Relaxed structures from a DFT study of HfCl4 adsorbed on β-Si3N4(0001) with 6.0 F and 6.0 NH per nm²

They can include metastable forms and reference structures, such as a clean host or a free molecule. Learned potentials proposed many of the starting structures, and made any amorphous part.

A slab (Cl4F9H27HfN60Si45), relaxed in r2SCAN+rVV10 with the first 60 atoms held:
146
Lattice="13.1581 0 0 -6.5791 11.3953 0 0 0 29" pbc="T T F"
H 10.907 0.976 5
H 6.859 1.361 5
H 1.971 1.461 5
H 4.328 4.775 5
H 0.28 5.159 5
H 8.55 5.26 5
H -2.251 8.573 5
H 6.859 8.957 5
H 1.971 9.058 5
H 4.546 1.866 5.36
H -0.657 2.727 5.36
H 9.268 3.005 5.359
H -2.033 5.664 5.36
H 5.922 6.525 5.36
H 2.689 6.803 5.359
H 4.546 9.463 5.36
H -0.657 10.323 5.36
H -3.89 10.602 5.359
N 8.772 0 6.197
Si 10.487 0.212 6.197
Si 7.731 1.379 6.197
Si 1.52 2.207 6.197
N -0.203 2.392 6.197
N 4.609 2.426 6.197
N 8.752 2.779 6.197
N 2.193 3.798 6.197
Si 3.908 4.011 6.197
Si 1.152 5.177 6.197
Si 8.099 6.006 6.197
N -1.97 6.225 6.197
N 6.376 6.191 6.197
N 2.173 6.577 6.197
N -4.386 7.597 6.197
Si -2.672 7.809 6.197
Si 7.731 8.975 6.197
Si 1.52 9.804 6.197
N -0.203 9.989 6.197
N 4.609 10.023 6.197
N -4.406 10.375 6.197
N 4.386 0 7.649
N 10.985 1.02 7.649
N 1.97 1.372 7.649
N 6.782 1.406 7.649
Si 5.059 1.591 7.649
Si -1.152 2.42 7.649
Si 9.251 3.586 7.649
N -2.193 3.799 7.649
N 4.406 4.818 7.649
N 0.203 5.205 7.649
N 8.549 5.171 7.649
Si -1.52 5.389 7.649
Si 5.427 6.218 7.649
Si 2.672 7.384 7.649
N 4.386 7.597 7.649
N -2.173 8.617 7.649
N 1.97 8.969 7.649
N 6.782 9.003 7.649
Si 5.059 9.188 7.649
Si -1.152 10.017 7.649
Si -3.908 11.183 7.649
N 8.772 -0.001 9.103
Si 10.488 0.202 9.093
Si 7.74 1.384 9.091
Si 1.509 2.21 9.093
N -0.218 2.386 9.104
N 4.623 2.418 9.105
N 8.756 2.793 9.103
N 2.194 3.798 9.108
Si 3.909 4.001 9.091
Si 1.159 5.184 9.092
Si 8.088 6.009 9.092
N -1.958 6.215 9.103
N 6.359 6.182 9.103
N 2.179 6.591 9.105
N -4.387 7.597 9.103
Si -2.67 7.799 9.092
Si 7.738 8.983 9.093
Si 1.51 9.807 9.093
N -0.218 9.983 9.104
N 4.621 10.013 9.104
N -4.404 10.392 9.105
N 10.949 1.028 10.536
N 1.995 1.4 10.539
N 6.794 1.37 10.535
N 4.369 4.83 10.543
N 0.212 5.163 10.532
N 8.571 5.194 10.533
N -2.21 8.626 10.535
N 1.995 8.995 10.536
N 6.793 8.968 10.536
Si 5.081 1.585 10.568
Si -1.165 2.407 10.57
Si 9.242 3.601 10.571
Si -1.504 5.387 10.57
Si 5.421 6.211 10.572
Si 2.663 7.4 10.573
Si 5.076 9.188 10.572
Si -1.162 10.002 10.571
Si -3.914 11.199 10.572
N 4.386 0 10.671
N 10.963 3.799 10.671
N 4.386 7.598 10.675
N -0.144 2.356 11.945
N 4.618 2.499 11.944
N 8.686 2.742 11.944
N 6.44 6.152 11.945
N -1.968 6.301 11.942
N 2.104 6.538 11.943
N -0.141 9.95 11.945
N 4.612 10.098 11.946
N -4.47 10.341 11.946
Si 10.464 0.231 11.982
Si 7.727 1.348 11.982
Si 1.539 2.211 11.986
Si 3.874 4.009 11.962
Si 1.139 5.149 11.982
Si 8.13 6.014 11.98
Si -2.695 7.829 11.982
Si 7.727 8.948 11.982
Si 1.546 9.815 11.982
N 2.191 3.797 12.148
N -4.387 7.597 12.133
N 2.194 11.394 12.132
H 4.636 1.985 12.818
H -0.611 2.595 12.811
H 9.12 3.032 12.812
H -1.946 5.777 12.809
H 6.014 6.492 12.8
H 2.469 6.868 12.83
H 4.644 9.578 12.815
H -0.607 10.185 12.814
H -4.034 10.627 12.814
F 0.158 5.108 13.235
F 8.653 5.187 13.237
F 6.762 8.924 13.249
F 10.924 1.075 13.253
F 6.765 1.327 13.251
F 2.032 1.388 13.255
F 4.354 4.849 13.286
F -2.234 8.672 13.252
F 2.046 8.991 13.251
Cl 2.39 6.088 15.325
Cl 6.276 6.14 15.321
Cl 4.355 2.602 15.354
Hf 4.349 4.904 15.726
Cl 4.354 4.908 18.023
